Relaxed structures from a DFT study of interstitial N in SiC (F-43m); 3C polytype

They can include metastable forms, forms that only their symmetry keeps from distorting, and reference structures, such as a clean host or a free molecule. Many lattices were held, and may come from another functional. Learned potentials proposed many of the starting structures, and made any amorphous part.

A supercell with the defect (45 C, 1 N and 45 Si atoms, charge +2, net moment 1 μB), relaxed in HSE06:
91
Lattice="6.535 6.535 -4.3567 -6.535 4.3567 -6.535 -6.535 4.3567 6.535" pbc="T T T"
C -1.132 9.737 -9.788
Si -2.179 10.901 -8.728
C -1.095 7.616 -7.612
C 1.08 9.743 -7.582
C -3.253 9.815 -7.634
Si -4.23 6.775 -6.657
Si 0 6.536 -6.518
Si 2.192 8.673 -6.493
Si -2.136 8.76 -6.542
Si -4.351 10.892 -6.548
C -1.064 9.826 -5.451
C -3.249 11.967 -5.462
C -5.432 14.089 -5.49
C -5.441 4.861 -5.447
C -1.095 5.444 -5.44
N -5.451 6.121 -5.443
C 1.086 7.615 -5.428
C -3.225 7.691 -5.436
C -5.447 9.816 -5.448
Si -2.172 6.537 -4.364
Si 2.18 6.533 -4.358
Si 0.004 8.717 -4.354
Si -6.544 10.894 -4.356
Si -2.161 10.893 -4.357
Si -4.343 13.024 -4.367
Si -4.347 8.763 -4.348
Si -4.21 4.128 -4.219
Si -6.662 6.781 -4.231
C -1.085 3.26 -3.259
C -3.283 5.437 -3.285
C -7.587 5.464 -3.303
C 1.082 5.457 -3.285
C -1.098 7.629 -3.276
C 3.272 7.626 -3.27
C -7.641 9.813 -3.255
C -3.257 9.821 -3.264
C 1.096 9.798 -3.268
C -5.442 11.971 -3.268
C -5.438 7.693 -3.225
Si -6.512 4.371 -2.173
Si -2.167 4.351 -2.168
Si 2.183 4.401 -2.217
Si -8.717 6.548 -2.175
Si -4.363 6.539 -2.173
Si -0.006 6.539 -2.199
Si -2.182 8.714 -2.183
Si 2.179 8.714 -2.182
Si -8.721 10.9 -2.174
Si -4.35 10.892 -2.17
Si 0.009 10.876 -2.179
Si -6.538 13.028 -2.171
Si -6.545 8.761 -2.136
C -1.071 1.076 -1.07
C -3.261 3.263 -1.086
C 1.078 3.33 -1.127
C -5.44 5.454 -1.093
C -1.101 5.463 -1.103
C -7.63 7.634 -1.086
C -3.274 7.629 -1.1
C 1.094 7.606 -1.111
C -5.444 9.823 -1.071
C -1.086 9.792 -1.092
C -3.257 11.974 -1.079
C -9.843 9.81 -1.048
Si -2.181 2.177 0.011
Si -4.36 4.356 0.001
Si -0.013 4.405 -0.01
Si -6.532 6.538 0.002
Si -2.196 6.539 -0.01
Si -8.708 8.713 0.017
Si -4.362 8.713 -0.001
Si -0.01 8.663 -0.042
Si -2.182 10.872 -0.007
C -1.135 3.336 1.08
C -7.6 5.43 1.087
C -3.292 5.465 1.082
C -9.754 7.554 1.078
C -5.454 7.629 1.087
C -1.099 7.612 1.082
C -3.268 9.795 1.091
Si -0.137 10.659 2.039
Si -2.226 4.405 2.185
Si -8.666 6.487 2.191
Si -4.38 6.536 2.174
Si -6.536 8.71 2.177
Si -2.218 8.667 2.166
C -3.271 3.276 3.272
C -5.451 5.44 3.271
C -3.291 7.61 3.272
Si -4.373 4.356 4.353
Si -6.524 6.529 4.355

A supercell with the defect (45 C, 1 N and 45 Si atoms, charge +2, net moment 1 μB), relaxed in PBEsol:
91
Lattice="6.535 6.535 -4.3567 -6.535 4.3567 -6.535 -6.535 4.3567 6.535" pbc="T T T"
C -1.137 9.731 -9.783
Si -2.178 10.902 -8.727
C -1.096 7.613 -7.611
C 1.075 9.739 -7.579
C -3.253 9.815 -7.634
Si -4.238 6.772 -6.647
Si -0.002 6.535 -6.517
Si 2.196 8.672 -6.492
Si -2.135 8.761 -6.543
Si -4.351 10.891 -6.548
C -1.063 9.827 -5.452
C -3.247 11.965 -5.465
C -5.428 14.085 -5.491
C -5.441 4.851 -5.447
C -1.096 5.443 -5.44
N -5.451 6.132 -5.444
C 1.085 7.614 -5.428
C -3.221 7.695 -5.432
C -5.448 9.816 -5.448
Si -2.173 6.538 -4.364
Si 2.182 6.533 -4.357
Si 0.004 8.719 -4.354
Si -6.545 10.893 -4.355
Si -2.16 10.894 -4.358
Si -4.341 13.022 -4.368
Si -4.346 8.764 -4.347
Si -4.213 4.129 -4.225
Si -6.654 6.779 -4.242
C -1.085 3.26 -3.258
C -3.284 5.438 -3.287
C -7.584 5.465 -3.307
C 1.081 5.458 -3.286
C -1.098 7.63 -3.276
C 3.273 7.627 -3.27
C -7.642 9.813 -3.254
C -3.256 9.824 -3.263
C 1.096 9.798 -3.268
C -5.442 11.971 -3.268
C -5.435 7.696 -3.224
Si -6.513 4.374 -2.176
Si -2.17 4.352 -2.171
Si 2.186 4.401 -2.217
Si -8.713 6.547 -2.178
Si -4.363 6.54 -2.176
Si -0.007 6.54 -2.2
Si -2.182 8.715 -2.183
Si 2.18 8.714 -2.181
Si -8.725 10.898 -2.17
Si -4.349 10.893 -2.169
Si 0.01 10.875 -2.178
Si -6.539 13.025 -2.17
Si -6.546 8.761 -2.136
C -1.07 1.076 -1.068
C -3.261 3.264 -1.086
C 1.075 3.334 -1.129
C -5.44 5.454 -1.093
C -1.102 5.466 -1.105
C -7.629 7.633 -1.087
C -3.274 7.63 -1.1
C 1.095 7.606 -1.111
C -5.443 9.824 -1.07
C -1.086 9.793 -1.091
C -3.256 11.974 -1.077
C -9.845 9.808 -1.046
Si -2.18 2.178 0.01
Si -4.36 4.357 0
Si -0.015 4.407 -0.012
Si -6.531 6.539 0.001
Si -2.197 6.54 -0.011
Si -8.71 8.713 0.016
Si -4.362 8.713 -0.001
Si -0.012 8.662 -0.042
Si -2.179 10.873 -0.004
C -1.139 3.341 1.076
C -7.598 5.43 1.086
C -3.294 5.466 1.081
C -9.749 7.548 1.074
C -5.454 7.63 1.087
C -1.099 7.611 1.082
C -3.268 9.795 1.091
Si -0.134 10.659 2.046
Si -2.227 4.406 2.187
Si -8.664 6.486 2.194
Si -4.382 6.535 2.175
Si -6.537 8.71 2.177
Si -2.219 8.665 2.164
C -3.271 3.276 3.273
C -5.452 5.439 3.272
C -3.293 7.608 3.274
Si -4.372 4.356 4.355
Si -6.524 6.529 4.357

A supercell with the defect (45 C, 1 N and 45 Si atoms, charge +2, net moment 1 μB), relaxed in RPBE:
91
Lattice="6.535 6.535 -4.3567 -6.535 4.3567 -6.535 -6.535 4.3567 6.535" pbc="T T T"
C -1.136 9.732 -9.783
Si -2.178 10.903 -8.727
C -1.096 7.613 -7.611
C 1.075 9.739 -7.578
C -3.253 9.815 -7.634
Si -4.235 6.773 -6.651
Si -0.002 6.535 -6.517
Si 2.195 8.673 -6.492
Si -2.136 8.76 -6.543
Si -4.351 10.892 -6.548
C -1.063 9.827 -5.451
C -3.247 11.965 -5.464
C -5.428 14.085 -5.492
C -5.441 4.847 -5.447
C -1.096 5.443 -5.44
N -5.45 6.131 -5.444
C 1.085 7.615 -5.428
C -3.221 7.695 -5.432
C -5.448 9.816 -5.448
Si -2.173 6.537 -4.364
Si 2.182 6.533 -4.357
Si 0.004 8.719 -4.354
Si -6.545 10.893 -4.355
Si -2.16 10.894 -4.358
Si -4.341 13.022 -4.368
Si -4.346 8.764 -4.347
Si -4.212 4.127 -4.223
Si -6.657 6.78 -4.238
C -1.085 3.26 -3.259
C -3.284 5.438 -3.286
C -7.585 5.464 -3.305
C 1.081 5.458 -3.286
C -1.099 7.63 -3.276
C 3.273 7.627 -3.27
C -7.641 9.813 -3.254
C -3.256 9.824 -3.263
C 1.096 9.798 -3.268
C -5.442 11.971 -3.268
C -5.435 7.696 -3.223
Si -6.513 4.373 -2.175
Si -2.17 4.352 -2.171
Si 2.186 4.401 -2.217
Si -8.714 6.547 -2.178
Si -4.363 6.54 -2.175
Si -0.007 6.54 -2.2
Si -2.182 8.715 -2.183
Si 2.18 8.714 -2.181
Si -8.725 10.898 -2.171
Si -4.349 10.893 -2.169
Si 0.01 10.876 -2.178
Si -6.539 13.025 -2.17
Si -6.546 8.761 -2.136
C -1.07 1.076 -1.068
C -3.261 3.264 -1.086
C 1.075 3.334 -1.13
C -5.44 5.454 -1.093
C -1.102 5.466 -1.105
C -7.629 7.633 -1.087
C -3.274 7.63 -1.1
C 1.095 7.606 -1.111
C -5.443 9.824 -1.07
C -1.086 9.793 -1.091
C -3.256 11.974 -1.077
C -9.844 9.808 -1.047
Si -2.18 2.178 0.01
Si -4.36 4.357 0
Si -0.015 4.407 -0.012
Si -6.532 6.539 0.001
Si -2.197 6.54 -0.011
Si -8.709 8.713 0.016
Si -4.362 8.713 -0.001
Si -0.012 8.663 -0.042
Si -2.179 10.873 -0.004
C -1.139 3.34 1.076
C -7.599 5.43 1.087
C -3.293 5.466 1.081
C -9.75 7.548 1.074
C -5.454 7.63 1.087
C -1.099 7.611 1.082
C -3.268 9.795 1.091
Si -0.134 10.658 2.044
Si -2.226 4.406 2.187
Si -8.664 6.487 2.194
Si -4.382 6.536 2.174
Si -6.537 8.71 2.177
Si -2.219 8.666 2.164
C -3.271 3.276 3.272
C -5.451 5.44 3.271
C -3.292 7.608 3.273
Si -4.371 4.356 4.354
Si -6.525 6.529 4.356

A supercell with the defect (45 C, 1 N and 45 Si atoms, charge +2, net moment 1 μB), relaxed in r2SCAN:
91
Lattice="6.535 6.535 -4.3567 -6.535 4.3567 -6.535 -6.535 4.3567 6.535" pbc="T T T"
C -1.132 9.736 -9.788
Si -2.178 10.903 -8.728
C -1.095 7.616 -7.612
C 1.079 9.741 -7.58
C -3.252 9.816 -7.635
Si -4.239 6.771 -6.65
Si -0.001 6.537 -6.518
Si 2.194 8.672 -6.492
Si -2.138 8.76 -6.543
Si -4.351 10.893 -6.548
C -1.065 9.825 -5.451
C -3.249 11.967 -5.462
C -5.431 14.088 -5.491
C -5.442 4.853 -5.446
C -1.095 5.444 -5.44
N -5.449 6.124 -5.442
C 1.087 7.615 -5.429
C -3.226 7.691 -5.436
C -5.448 9.816 -5.448
Si -2.173 6.537 -4.365
Si 2.18 6.533 -4.358
Si 0.004 8.717 -4.354
Si -6.545 10.894 -4.356
Si -2.161 10.893 -4.358
Si -4.342 13.023 -4.368
Si -4.347 8.764 -4.347
Si -4.216 4.13 -4.223
Si -6.655 6.778 -4.237
C -1.084 3.259 -3.259
C -3.284 5.436 -3.286
C -7.585 5.465 -3.304
C 1.083 5.457 -3.285
C -1.098 7.628 -3.276
C 3.273 7.626 -3.27
C -7.641 9.814 -3.254
C -3.257 9.822 -3.263
C 1.095 9.799 -3.268
C -5.442 11.971 -3.267
C -5.438 7.693 -3.225
Si -6.513 4.371 -2.173
Si -2.168 4.351 -2.169
Si 2.184 4.401 -2.216
Si -8.716 6.548 -2.175
Si -4.364 6.539 -2.174
Si -0.006 6.538 -2.199
Si -2.182 8.714 -2.184
Si 2.179 8.714 -2.182
Si -8.722 10.901 -2.173
Si -4.35 10.892 -2.169
Si 0.009 10.877 -2.179
Si -6.538 13.027 -2.17
Si -6.546 8.761 -2.136
C -1.069 1.074 -1.069
C -3.26 3.263 -1.085
C 1.079 3.331 -1.127
C -5.441 5.453 -1.093
C -1.101 5.463 -1.103
C -7.63 7.635 -1.085
C -3.274 7.628 -1.1
C 1.094 7.607 -1.112
C -5.444 9.823 -1.071
C -1.086 9.792 -1.093
C -3.256 11.973 -1.078
C -9.844 9.812 -1.047
Si -2.18 2.177 0.011
Si -4.36 4.356 0.001
Si -0.013 4.406 -0.011
Si -6.532 6.538 0.001
Si -2.196 6.539 -0.011
Si -8.709 8.714 0.017
Si -4.363 8.712 -0.001
Si -0.012 8.664 -0.043
Si -2.181 10.872 -0.006
C -1.134 3.336 1.081
C -7.601 5.43 1.086
C -3.291 5.464 1.083
C -9.753 7.554 1.078
C -5.454 7.628 1.087
C -1.099 7.612 1.081
C -3.268 9.795 1.09
Si -0.132 10.662 2.043
Si -2.225 4.404 2.186
Si -8.666 6.488 2.193
Si -4.38 6.536 2.174
Si -6.536 8.711 2.177
Si -2.218 8.668 2.164
C -3.271 3.277 3.273
C -5.451 5.44 3.271
C -3.29 7.612 3.272
Si -4.372 4.357 4.353
Si -6.523 6.53 4.356
